Relaxed structures from a DFT study of N on S's site in free-standing monolayer 2H-MoS2

They can include metastable forms and reference structures, such as a clean host or a free molecule. Learned potentials proposed many of the starting structures, and made any amorphous part.

A slab (Mo36NS71, charge +2, net moment 1 μB), relaxed in r2SCAN+rVV10:
108
Lattice="19.0338 0 0 -9.5169 16.4837 0 0 0 19" pbc="T T F"
S 0 1.831 7.815
S 3.185 1.826 8.028
S 15.849 1.826 8.029
S -1.588 4.592 8.029
S 1.588 4.592 8.03
S 0.001 7.346 8.047
S -7.92 15.56 8.028
S -4.74 15.558 8.045
S 4.742 15.557 8.048
S 7.92 15.56 8.03
S 6.353 1.83 8.061
S 9.518 1.835 8.073
S 12.683 1.829 8.065
S 4.759 4.578 8.057
S 7.931 4.581 8.074
S 11.104 4.581 8.075
S 14.276 4.579 8.059
S -3.174 7.333 8.065
S 3.175 7.333 8.063
S 6.347 7.326 8.074
S 9.518 7.325 8.08
S 12.688 7.324 8.075
S -4.761 10.07 8.073
S -1.588 10.077 8.068
S 1.589 10.078 8.069
S 4.763 10.071 8.073
S 7.932 10.072 8.075
S 11.102 10.072 8.074
S -6.339 12.814 8.061
S -3.168 12.816 8.067
S 0.002 12.82 8.072
S 3.17 12.816 8.07
S 6.34 12.815 8.063
S 9.518 12.82 8.058
S -1.58 15.567 8.067
S 1.582 15.568 8.069
Mo 0.001 0.082 9.531
Mo -1.517 2.707 9.529
Mo 1.516 2.705 9.531
Mo 6.344 0 9.613
Mo 9.515 0.001 9.624
Mo 4.75 2.739 9.6
Mo 7.93 2.747 9.624
Mo 14.286 2.74 9.602
Mo 11.106 2.751 9.626
Mo -3.16 5.49 9.602
Mo 0 5.501 9.585
Mo 3.163 5.49 9.601
Mo 6.339 5.493 9.624
Mo 9.515 5.493 9.631
Mo 12.697 5.49 9.625
Mo -1.582 8.241 9.616
Mo 1.585 8.243 9.616
Mo 4.757 8.237 9.626
Mo 7.933 8.24 9.631
Mo 11.104 8.244 9.631
Mo 14.274 8.237 9.626
Mo -6.344 10.99 9.624
Mo -3.175 10.99 9.624
Mo -0.002 10.986 9.624
Mo 3.179 10.986 9.626
Mo 6.348 10.993 9.626
Mo 9.516 10.995 9.624
Mo -7.928 13.748 9.6
Mo -4.759 13.736 9.613
Mo -1.583 13.735 9.622
Mo 1.587 13.74 9.624
Mo 4.757 13.736 9.616
Mo 7.93 13.747 9.602
Mo -6.338 16.48 9.583
Mo 3.175 16.481 9.616
Mo 6.339 16.481 9.585
N 0.001 1.831 10.447
S 3.123 1.825 11.119
S 15.915 1.826 11.121
S -1.554 4.535 11.121
S 1.556 4.537 11.119
S -7.95 15.614 11.119
S 7.952 15.615 11.119
S 6.331 1.828 11.167
S 9.517 1.833 11.179
S 12.704 1.828 11.169
S 4.738 4.565 11.163
S 7.923 4.576 11.181
S 11.11 4.577 11.182
S 14.297 4.566 11.165
S -3.161 7.315 11.168
S 0.001 7.317 11.164
S 3.162 7.315 11.169
S 6.34 7.321 11.181
S 9.518 7.326 11.185
S 12.694 7.321 11.182
S -4.759 10.073 11.179
S -1.587 10.069 11.175
S 1.587 10.07 11.175
S 4.762 10.071 11.18
S 7.933 10.08 11.181
S 11.102 10.081 11.181
S -6.348 12.834 11.168
S -3.175 12.824 11.174
S 0.001 12.82 11.176
S 3.176 12.822 11.176
S 6.35 12.835 11.17
S 9.519 12.845 11.164
S -4.765 15.572 11.161
S -1.59 15.569 11.174
S 1.59 15.571 11.176
S 4.767 15.572 11.164

A slab (Mo36NS71, charge +1), relaxed in r2SCAN+rVV10:
108
Lattice="19.0338 0 0 -9.5169 16.4837 0 0 0 19" pbc="T T F"
S 0.002 1.83 7.816
S 3.186 1.827 8.032
S 15.851 1.826 8.028
S -1.587 4.591 8.028
S 1.589 4.591 8.031
S 0 7.348 8.044
S -7.92 15.56 8.033
S -4.739 15.557 8.047
S 4.74 15.557 8.044
S 7.923 15.559 8.031
S 6.355 1.829 8.062
S 9.518 1.833 8.066
S 12.681 1.829 8.06
S 4.762 4.58 8.057
S 7.933 4.581 8.068
S 11.102 4.581 8.068
S 14.272 4.581 8.056
S -3.174 7.334 8.06
S 3.176 7.335 8.061
S 6.348 7.326 8.068
S 9.518 7.326 8.072
S 12.687 7.327 8.068
S -4.76 10.072 8.067
S -1.587 10.08 8.061
S 1.588 10.08 8.06
S 4.761 10.072 8.066
S 7.933 10.07 8.068
S 11.102 10.071 8.069
S -6.337 12.814 8.063
S -3.167 12.816 8.062
S 0 12.82 8.062
S 3.167 12.816 8.061
S 6.339 12.813 8.061
S 9.517 12.818 8.057
S -1.58 15.565 8.062
S 1.58 15.565 8.061
Mo 0.001 0.085 9.532
Mo -1.514 2.705 9.527
Mo 1.514 2.705 9.532
Mo 9.517 0 9.621
Mo 4.754 2.74 9.601
Mo 7.932 2.748 9.622
Mo 11.105 2.747 9.621
Mo 14.285 2.74 9.599
Mo -3.161 5.49 9.599
Mo 0 5.503 9.583
Mo 3.163 5.493 9.6
Mo 6.341 5.492 9.621
Mo 9.518 5.494 9.627
Mo 12.694 5.492 9.62
Mo -4.758 8.241 9.622
Mo -1.584 8.245 9.612
Mo 1.585 8.246 9.612
Mo 4.76 8.241 9.622
Mo 7.931 8.242 9.627
Mo 11.104 8.242 9.627
Mo -6.345 10.989 9.623
Mo -3.172 10.989 9.621
Mo 0.001 10.99 9.619
Mo 3.173 10.988 9.62
Mo 6.346 10.988 9.622
Mo 9.517 10.994 9.622
Mo -7.928 13.746 9.601
Mo -4.753 13.736 9.614
Mo -1.584 13.735 9.62
Mo 1.585 13.735 9.619
Mo 4.755 13.736 9.612
Mo 7.927 13.746 9.6
Mo -6.336 16.481 9.586
Mo -3.169 16.48 9.614
Mo 3.171 16.48 9.612
Mo 6.338 16.479 9.583
N -0.001 1.832 10.454
S 3.124 1.829 11.119
S 15.915 1.827 11.117
S -1.556 4.535 11.117
S 1.558 4.538 11.118
S -7.952 15.614 11.119
S 7.953 15.613 11.117
S 6.336 1.827 11.167
S 9.518 1.831 11.179
S 12.702 1.828 11.165
S 4.742 4.569 11.162
S 7.927 4.577 11.181
S 11.109 4.577 11.18
S 14.293 4.569 11.16
S -3.163 7.317 11.165
S 0 7.322 11.161
S 3.164 7.32 11.165
S 6.342 7.322 11.181
S 9.518 7.326 11.184
S 12.693 7.323 11.18
S -4.758 10.072 11.179
S -1.585 10.072 11.175
S 1.586 10.073 11.175
S 4.759 10.073 11.179
S 7.932 10.078 11.181
S 11.102 10.078 11.181
S -6.346 12.831 11.167
S -3.171 12.821 11.176
S 0.001 12.82 11.176
S 3.173 12.821 11.174
S 6.346 12.831 11.166
S 9.516 12.84 11.163
S -4.761 15.57 11.163
S -1.586 15.567 11.176
S 1.588 15.567 11.174
S 4.763 15.57 11.16

A slab (Mo36NS71, net moment 1 μB), relaxed in r2SCAN+rVV10:
108
Lattice="19.0338 0 0 -9.5169 16.4837 0 0 0 19" pbc="T T F"
S 0.001 1.831 7.822
S 3.18 1.831 8.016
S 15.855 1.83 8.015
S -1.588 4.585 8.015
S 1.59 4.585 8.016
S 4.762 4.58 8.048
S 14.273 4.58 8.047
S 0.001 7.339 8.038
S 9.518 12.817 8.048
S -7.926 15.562 8.016
S -4.746 15.561 8.039
S 4.747 15.561 8.038
S 7.927 15.561 8.016
S 6.349 1.831 8.053
S 9.518 1.833 8.062
S 12.686 1.831 8.053
S 7.933 4.579 8.064
S 11.103 4.579 8.064
S -3.173 7.329 8.053
S 3.175 7.329 8.053
S 6.347 7.326 8.064
S 9.518 7.326 8.068
S 12.688 7.326 8.064
S -4.759 10.072 8.062
S -1.587 10.077 8.057
S 1.588 10.077 8.057
S 4.761 10.072 8.062
S 7.932 10.072 8.064
S 11.103 10.072 8.064
S -6.342 12.817 8.053
S -3.169 12.818 8.058
S 0.001 12.82 8.059
S 3.17 12.818 8.057
S 6.343 12.817 8.053
S -1.582 15.567 8.057
S 1.583 15.567 8.057
Mo 0.001 0.085 9.519
Mo -1.511 2.704 9.519
Mo 1.513 2.704 9.519
Mo 3.17 0.001 9.575
Mo 6.342 -0.001 9.607
Mo 9.518 0 9.616
Mo 12.693 -0.001 9.606
Mo 15.865 0.001 9.574
Mo 4.747 2.744 9.593
Mo 7.928 2.746 9.617
Mo 11.107 2.746 9.616
Mo 14.289 2.744 9.593
Mo -3.163 5.485 9.593
Mo 0.001 5.491 9.574
Mo 3.164 5.485 9.593
Mo 6.341 5.492 9.615
Mo 9.518 5.493 9.622
Mo 12.695 5.492 9.615
Mo -4.755 8.239 9.616
Mo -1.583 8.239 9.606
Mo 1.585 8.239 9.606
Mo 4.757 8.239 9.617
Mo 7.931 8.242 9.622
Mo 11.105 8.242 9.622
Mo -6.345 10.992 9.617
Mo -3.172 10.989 9.616
Mo 0.001 10.989 9.614
Mo 3.174 10.988 9.616
Mo 6.347 10.992 9.616
Mo 9.518 10.994 9.615
Mo -7.934 13.748 9.593
Mo -4.759 13.739 9.607
Mo -1.586 13.736 9.614
Mo 1.587 13.736 9.614
Mo 4.76 13.739 9.606
Mo 7.935 13.748 9.593
N 0 1.831 10.492
S 3.111 1.831 11.117
S 15.925 1.831 11.116
S -1.554 4.524 11.116
S 1.555 4.525 11.117
S -7.961 15.622 11.117
S 7.962 15.622 11.117
S 6.327 1.83 11.161
S 9.518 1.831 11.172
S 12.709 1.83 11.161
S 4.74 4.568 11.157
S 7.926 4.576 11.174
S 11.11 4.576 11.174
S 14.295 4.567 11.157
S -3.161 7.31 11.161
S 0.001 7.308 11.152
S 3.162 7.31 11.161
S 6.34 7.322 11.174
S 9.518 7.326 11.178
S 12.695 7.322 11.174
S -4.758 10.073 11.172
S -1.585 10.068 11.168
S 1.586 10.068 11.168
S 4.759 10.073 11.172
S 7.932 10.08 11.174
S 11.103 10.08 11.174
S -6.352 12.837 11.161
S -3.176 12.824 11.168
S 0.001 12.82 11.17
S 3.177 12.824 11.168
S 6.354 12.837 11.161
S 9.518 12.843 11.157
S -4.773 15.577 11.153
S -1.59 15.569 11.168
S 1.592 15.569 11.168
S 4.775 15.577 11.152

A slab (Mo36NS71, charge +1), relaxed in HSE06:
108
Lattice="18.902 0 0 -9.451 16.3696 0 0 0 19" pbc="T T F"
S 0.001 1.819 7.831
S 3.165 1.813 8.037
S 15.738 1.813 8.035
S -1.576 4.562 8.035
S 1.577 4.562 8.036
S 0 7.299 8.047
S -4.705 15.449 8.048
S 4.705 15.448 8.047
S -7.863 15.451 8.037
S 7.864 15.451 8.036
S 6.31 1.817 8.063
S 9.451 1.821 8.067
S 12.592 1.817 8.062
S 4.727 4.548 8.059
S 7.877 4.549 8.07
S 11.025 4.549 8.069
S 14.175 4.548 8.058
S -3.153 7.285 8.062
S 3.154 7.285 8.063
S 6.304 7.275 8.069
S 9.451 7.275 8.073
S 12.599 7.276 8.069
S -4.728 10.002 8.068
S -1.576 10.011 8.062
S 1.577 10.011 8.062
S 4.728 10.002 8.067
S 7.878 10.001 8.069
S 11.025 10.001 8.07
S -6.294 12.725 8.063
S -3.145 12.727 8.062
S 0 12.732 8.063
S 3.145 12.727 8.062
S 6.294 12.725 8.062
S 9.451 12.73 8.059
S -1.569 15.458 8.062
S 1.568 15.458 8.062
Mo 0 0.08 9.531
Mo -1.506 2.688 9.53
Mo 1.506 2.688 9.531
Mo 9.451 0.001 9.614
Mo 4.72 2.721 9.596
Mo 7.876 2.729 9.616
Mo 11.027 2.729 9.615
Mo 14.183 2.721 9.595
Mo -3.14 5.455 9.595
Mo 0 5.469 9.581
Mo 3.141 5.455 9.596
Mo 6.296 5.454 9.615
Mo 9.451 5.457 9.62
Mo 12.606 5.454 9.614
Mo -4.726 8.184 9.615
Mo -1.574 8.189 9.606
Mo 1.574 8.189 9.606
Mo 4.726 8.184 9.615
Mo 7.876 8.185 9.62
Mo 11.026 8.185 9.62
Mo -6.301 10.913 9.616
Mo -3.151 10.913 9.614
Mo 0 10.915 9.612
Mo 3.151 10.913 9.613
Mo 6.302 10.913 9.615
Mo 9.451 10.918 9.615
Mo -4.721 13.64 9.607
Mo -1.573 13.64 9.612
Mo 1.574 13.64 9.612
Mo 4.721 13.64 9.606
Mo -7.872 13.651 9.596
Mo 7.872 13.65 9.595
Mo -6.29 16.364 9.582
Mo -3.147 16.366 9.607
Mo 3.147 16.366 9.606
Mo 6.291 16.364 9.581
N 0 1.819 10.436
S 3.107 1.811 11.108
S 15.795 1.811 11.107
S -1.547 4.513 11.107
S 1.547 4.514 11.107
S 14.193 4.538 11.149
S 0 7.276 11.148
S -7.891 15.501 11.108
S -4.725 15.46 11.149
S 4.726 15.46 11.148
S 7.891 15.501 11.107
S 6.293 1.815 11.153
S 9.451 1.819 11.164
S 12.61 1.815 11.152
S 4.709 4.538 11.15
S 7.872 4.546 11.166
S 11.031 4.546 11.166
S -3.142 7.27 11.152
S 3.143 7.271 11.153
S 6.298 7.272 11.166
S 9.451 7.275 11.169
S 12.605 7.272 11.166
S -4.725 10.003 11.164
S -1.574 10.004 11.16
S 1.575 10.004 11.16
S 4.726 10.004 11.164
S 7.877 10.008 11.166
S 11.025 10.008 11.166
S -6.301 12.741 11.153
S -3.149 12.732 11.161
S 0 12.732 11.161
S 3.15 12.732 11.16
S 6.301 12.741 11.152
S 9.451 12.751 11.15
S -1.575 15.459 11.16
S 1.576 15.459 11.16

A slab (Mo36NS71, net moment 1 μB), relaxed in HSE06:
108
Lattice="18.902 0 0 -9.451 16.3696 0 0 0 19" pbc="T T F"
S 0 1.819 7.836
S 3.159 1.817 8.017
S 15.743 1.817 8.016
S 4.729 4.549 8.049
S 14.174 4.549 8.048
S -1.578 4.555 8.016
S 1.579 4.555 8.017
S 0 7.29 8.039
S 9.451 12.728 8.048
S -7.87 15.453 8.017
S -4.713 15.453 8.04
S 4.713 15.453 8.039
S 7.87 15.453 8.016
S 6.305 1.819 8.054
S 9.451 1.821 8.064
S 12.598 1.819 8.054
S 7.877 4.548 8.065
S 11.025 4.548 8.065
S -3.152 7.278 8.054
S 3.153 7.278 8.054
S 6.302 7.276 8.065
S 9.451 7.275 8.069
S 12.6 7.276 8.065
S -4.727 10.003 8.064
S -1.576 10.007 8.059
S 1.577 10.007 8.059
S 4.727 10.002 8.064
S 7.876 10.002 8.065
S 11.026 10.002 8.065
S -6.299 12.728 8.054
S -3.148 12.729 8.059
S 0 12.732 8.061
S 3.148 12.729 8.058
S 6.299 12.728 8.054
S -1.571 15.459 8.059
S 1.572 15.459 8.059
Mo 0 0.078 9.513
Mo -1.507 2.689 9.513
Mo 1.507 2.689 9.514
Mo 3.149 0.001 9.568
Mo 6.298 0 9.599
Mo 9.451 0.001 9.609
Mo 12.604 0 9.599
Mo 15.753 0.001 9.568
Mo 4.713 2.726 9.587
Mo 7.873 2.728 9.61
Mo 11.03 2.728 9.61
Mo 14.189 2.726 9.586
Mo -3.142 5.447 9.586
Mo 3.142 5.447 9.587
Mo 0 5.455 9.568
Mo 6.296 5.454 9.609
Mo 9.451 5.456 9.616
Mo 12.606 5.454 9.608
Mo -4.723 8.182 9.61
Mo -1.573 8.182 9.599
Mo 1.574 8.182 9.599
Mo 4.724 8.182 9.61
Mo 7.875 8.185 9.615
Mo 11.027 8.185 9.615
Mo -6.302 10.916 9.61
Mo -3.151 10.913 9.609
Mo 0 10.913 9.607
Mo 3.151 10.913 9.609
Mo 6.302 10.916 9.609
Mo 9.451 10.918 9.608
Mo -4.726 13.644 9.599
Mo -1.575 13.641 9.608
Mo 1.576 13.641 9.607
Mo 4.727 13.644 9.599
Mo -7.88 13.653 9.586
Mo 7.88 13.653 9.586
N 0 1.819 10.478
S 3.091 1.817 11.103
S 6.282 1.818 11.146
S 12.62 1.818 11.146
S 15.811 1.817 11.103
S -1.544 4.496 11.103
S 1.544 4.496 11.103
S 4.707 4.536 11.143
S 14.195 4.536 11.143
S -3.14 7.259 11.146
S 0 7.258 11.138
S 3.14 7.26 11.146
S -6.309 12.748 11.146
S 6.309 12.748 11.146
S 9.451 12.753 11.143
S -7.904 15.512 11.103
S -4.74 15.469 11.138
S 4.741 15.469 11.137
S 7.904 15.512 11.103
S 9.451 1.819 11.157
S 7.87 4.544 11.159
S 11.032 4.544 11.159
S 6.296 7.271 11.159
S 9.451 7.275 11.164
S 12.607 7.271 11.159
S -4.725 10.003 11.157
S -1.574 9.998 11.153
S 1.575 9.998 11.153
S 4.726 10.004 11.157
S 7.877 10.01 11.159
S 11.026 10.01 11.159
S -3.154 12.735 11.153
S 0 12.732 11.155
S 3.155 12.735 11.153
S -1.58 15.462 11.153
S 1.58 15.462 11.153

A slab (Mo36NS71, charge -1), relaxed in r2SCAN+rVV10:
108
Lattice="19.0338 0 0 -9.5169 16.4837 0 0 0 19" pbc="T T F"
S 0.001 1.831 7.818
S 3.171 1.836 8.017
S 15.864 1.836 8.015
S -1.589 4.575 8.016
S 1.59 4.574 8.016
S 4.764 4.581 8.05
S 14.271 4.581 8.049
S 0.001 7.33 8.043
S 9.518 12.815 8.05
S -7.936 15.567 8.017
S -4.755 15.566 8.044
S 4.755 15.566 8.043
S 7.937 15.567 8.016
S 6.344 1.832 8.056
S 9.517 1.831 8.068
S 12.691 1.832 8.055
S 7.932 4.577 8.069
S 11.102 4.578 8.069
S -3.172 7.325 8.056
S 3.173 7.324 8.056
S 6.345 7.327 8.069
S 9.517 7.326 8.074
S 12.69 7.327 8.069
S -4.758 10.073 8.068
S -1.586 10.074 8.064
S 1.587 10.074 8.064
S 4.759 10.073 8.068
S 7.93 10.072 8.069
S 11.105 10.073 8.069
S -6.345 12.821 8.056
S -3.171 12.82 8.064
S 0 12.82 8.066
S 3.172 12.82 8.064
S 6.346 12.821 8.056
S -1.585 15.567 8.064
S 1.585 15.567 8.064
Mo 0 0.106 9.519
Mo -1.494 2.694 9.518
Mo 1.494 2.694 9.519
Mo 3.16 0.007 9.577
Mo 6.337 0.001 9.611
Mo 9.517 -0.001 9.621
Mo 12.698 0.001 9.61
Mo 15.874 0.007 9.576
Mo 7.925 2.744 9.621
Mo 11.11 2.744 9.62
Mo 14.291 2.75 9.595
Mo 4.744 2.75 9.596
Mo 0.001 5.48 9.576
Mo 3.168 5.48 9.596
Mo 6.341 5.492 9.619
Mo 9.517 5.492 9.627
Mo 12.694 5.492 9.618
Mo 15.867 5.48 9.596
Mo -4.752 8.238 9.621
Mo -1.583 8.234 9.611
Mo 1.584 8.234 9.611
Mo 4.753 8.238 9.621
Mo 7.929 8.243 9.627
Mo 11.105 8.243 9.627
Mo -6.344 10.995 9.621
Mo -3.172 10.989 9.621
Mo 0.001 10.987 9.62
Mo 3.173 10.989 9.621
Mo 6.345 10.995 9.621
Mo 9.517 10.994 9.619
Mo -4.763 13.743 9.611
Mo -1.587 13.737 9.62
Mo 1.588 13.737 9.62
Mo 4.764 13.743 9.61
Mo 7.941 13.747 9.596
Mo 11.094 13.747 9.596
N 0 1.832 10.552
S 3.096 1.839 11.124
S 15.939 1.839 11.123
S -1.554 4.508 11.123
S 1.554 4.508 11.124
S -7.976 15.631 11.124
S 7.976 15.631 11.124
S 6.319 1.832 11.166
S 9.518 1.83 11.176
S 12.716 1.832 11.165
S 4.739 4.567 11.16
S 7.925 4.574 11.178
S 11.111 4.574 11.177
S 14.296 4.567 11.159
S -3.159 7.303 11.166
S 0 7.296 11.154
S 3.16 7.303 11.166
S 6.338 7.322 11.178
S 9.517 7.326 11.182
S 12.697 7.322 11.178
S -4.757 10.073 11.176
S -1.584 10.064 11.172
S 1.586 10.064 11.172
S 4.758 10.074 11.176
S 7.931 10.081 11.178
S 11.104 10.081 11.178
S -6.358 12.843 11.166
S -3.179 12.826 11.173
S 0.001 12.82 11.175
S 3.18 12.826 11.172
S 6.359 12.843 11.166
S 9.517 12.843 11.16
S -4.784 15.583 11.155
S -1.594 15.571 11.172
S 1.595 15.571 11.172
S 4.785 15.583 11.154

A slab (Mo36NS71, charge -1), relaxed in HSE06:
108
Lattice="18.902 0 0 -9.451 16.3696 0 0 0 19" pbc="T T F"
S 0.001 1.818 7.831
S 3.147 1.824 8.022
S 15.755 1.823 8.02
S -1.577 4.543 8.021
S 1.578 4.542 8.022
S 0 7.28 8.048
S -7.881 15.461 8.022
S -4.722 15.458 8.048
S 4.722 15.458 8.047
S 7.882 15.46 8.021
S 6.299 1.82 8.06
S 9.451 1.819 8.072
S 12.603 1.82 8.059
S 7.878 4.546 8.073
S 11.025 4.546 8.073
S 4.731 4.55 8.054
S 14.172 4.55 8.053
S -3.15 7.274 8.06
S 3.15 7.274 8.06
S 6.301 7.277 8.073
S 9.451 7.275 8.078
S 12.601 7.277 8.073
S -4.726 10.003 8.072
S -1.576 10.004 8.068
S 1.576 10.004 8.068
S 4.726 10.003 8.072
S 7.875 10.002 8.073
S 11.028 10.003 8.073
S -6.302 12.733 8.061
S -3.15 12.731 8.068
S 0 12.732 8.07
S 3.15 12.731 8.067
S 6.302 12.733 8.059
S 9.451 12.726 8.054
S -1.575 15.46 8.068
S 1.574 15.46 8.067
Mo 0 0.105 9.517
Mo -1.485 2.676 9.516
Mo 1.484 2.675 9.518
Mo 3.139 0.007 9.574
Mo 6.293 0.001 9.607
Mo 9.451 0 9.616
Mo 12.609 0.001 9.606
Mo 15.763 0.006 9.573
Mo 4.711 2.733 9.592
Mo 7.87 2.726 9.617
Mo 11.032 2.726 9.616
Mo 14.192 2.732 9.591
Mo 0 5.443 9.573
Mo 3.147 5.442 9.592
Mo 15.756 5.442 9.592
Mo 6.297 5.454 9.615
Mo 9.451 5.454 9.623
Mo 12.606 5.454 9.614
Mo -4.72 8.181 9.617
Mo -1.572 8.177 9.607
Mo 1.572 8.177 9.607
Mo 4.721 8.181 9.617
Mo 7.874 8.186 9.623
Mo 11.028 8.186 9.623
Mo -6.301 10.919 9.617
Mo -3.15 10.913 9.617
Mo 0 10.911 9.616
Mo 3.151 10.913 9.616
Mo 6.301 10.919 9.616
Mo 9.451 10.917 9.615
Mo -4.731 13.648 9.607
Mo -1.577 13.642 9.616
Mo 1.576 13.642 9.616
Mo 4.731 13.648 9.606
Mo 7.887 13.652 9.592
Mo 11.015 13.652 9.592
N 0 1.819 10.545
S 3.075 1.827 11.113
S 15.827 1.826 11.112
S -1.544 4.478 11.112
S 1.544 4.478 11.113
S 4.707 4.536 11.148
S 14.196 4.536 11.148
S 0 7.246 11.143
S 9.451 12.753 11.148
S -7.92 15.522 11.112
S -4.751 15.475 11.143
S 4.751 15.475 11.142
S 7.92 15.522 11.112
S 6.275 1.82 11.154
S 9.452 1.818 11.163
S 12.628 1.82 11.152
S 7.87 4.543 11.165
S 11.033 4.543 11.165
S -3.138 7.252 11.153
S 3.138 7.252 11.153
S 6.294 7.272 11.165
S 9.451 7.275 11.17
S 12.608 7.271 11.165
S -4.725 10.004 11.164
S -1.574 9.994 11.16
S 1.574 9.995 11.159
S 4.725 10.004 11.163
S 7.875 10.011 11.165
S 11.026 10.011 11.166
S -3.158 12.737 11.16
S 0 12.732 11.163
S 3.158 12.737 11.159
S -6.315 12.754 11.154
S 6.314 12.754 11.153
S -1.583 15.464 11.16
S 1.584 15.464 11.159

A slab (Mo36NS71, charge -2, net moment 1 μB), relaxed in r2SCAN+rVV10:
108
Lattice="19.0338 0 0 -9.5169 16.4837 0 0 0 19" pbc="T T F"
S 0.001 1.832 7.817
S 3.17 1.837 8.019
S 15.864 1.836 8.018
S -1.59 4.575 8.017
S 1.591 4.574 8.018
S 0.001 7.331 8.047
S -7.935 15.565 8.018
S -4.754 15.566 8.047
S 4.757 15.566 8.048
S 7.937 15.567 8.018
S 6.344 1.831 8.06
S 9.519 1.832 8.073
S 12.691 1.832 8.059
S 4.764 4.582 8.054
S 7.932 4.578 8.075
S 11.103 4.577 8.075
S 14.272 4.581 8.054
S -3.171 7.324 8.06
S 3.172 7.324 8.06
S 6.345 7.326 8.075
S 9.518 7.326 8.08
S 12.689 7.327 8.074
S -4.758 10.073 8.074
S -1.587 10.075 8.069
S 1.588 10.073 8.069
S 4.76 10.074 8.073
S 7.929 10.073 8.075
S 11.105 10.071 8.074
S -6.346 12.821 8.06
S -3.171 12.819 8.069
S 0.002 12.821 8.071
S 3.172 12.82 8.069
S 6.347 12.82 8.059
S 9.518 12.815 8.054
S -1.586 15.568 8.069
S 1.587 15.567 8.069
Mo 0.001 0.108 9.518
Mo -1.492 2.694 9.517
Mo 1.493 2.693 9.518
Mo 3.158 0.007 9.577
Mo 6.336 0.003 9.613
Mo 9.518 0 9.624
Mo 12.699 0.003 9.612
Mo 15.877 0.008 9.577
Mo 4.743 2.749 9.598
Mo 7.925 2.743 9.624
Mo 11.111 2.743 9.623
Mo 14.291 2.748 9.598
Mo -3.166 5.48 9.597
Mo 0 5.479 9.576
Mo 3.167 5.479 9.598
Mo 6.34 5.491 9.622
Mo 9.518 5.493 9.63
Mo 12.695 5.492 9.621
Mo -4.752 8.236 9.623
Mo -1.582 8.233 9.612
Mo 1.584 8.232 9.613
Mo 4.752 8.238 9.624
Mo 7.93 8.243 9.63
Mo 11.105 8.243 9.63
Mo -6.346 10.997 9.624
Mo -3.171 10.989 9.623
Mo 0.001 10.988 9.622
Mo 3.174 10.99 9.624
Mo 6.346 10.997 9.624
Mo 9.518 10.994 9.622
Mo -4.764 13.743 9.613
Mo -1.587 13.737 9.623
Mo 1.589 13.737 9.623
Mo 4.766 13.742 9.613
Mo 7.94 13.748 9.598
Mo 11.094 13.748 9.597
N 0 1.832 10.551
S 3.093 1.839 11.122
S 15.941 1.839 11.122
S -1.554 4.507 11.121
S 1.554 4.506 11.122
S -7.977 15.63 11.122
S 7.978 15.632 11.122
S 6.318 1.831 11.166
S 9.519 1.831 11.176
S 12.716 1.832 11.166
S 4.739 4.567 11.16
S 7.923 4.574 11.178
S 11.112 4.573 11.178
S 14.298 4.567 11.159
S -3.158 7.301 11.165
S 0.001 7.295 11.154
S 3.159 7.302 11.166
S 6.338 7.321 11.178
S 9.518 7.326 11.183
S 12.696 7.322 11.178
S -4.757 10.074 11.176
S -1.585 10.064 11.172
S 1.586 10.063 11.172
S 4.759 10.075 11.176
S 7.931 10.082 11.178
S 11.104 10.08 11.179
S -6.359 12.844 11.166
S -3.179 12.825 11.172
S 0.002 12.821 11.175
S 3.18 12.827 11.172
S 6.36 12.843 11.167
S 9.518 12.845 11.16
S -4.785 15.584 11.154
S -1.595 15.572 11.172
S 1.597 15.571 11.172
S 4.788 15.585 11.153
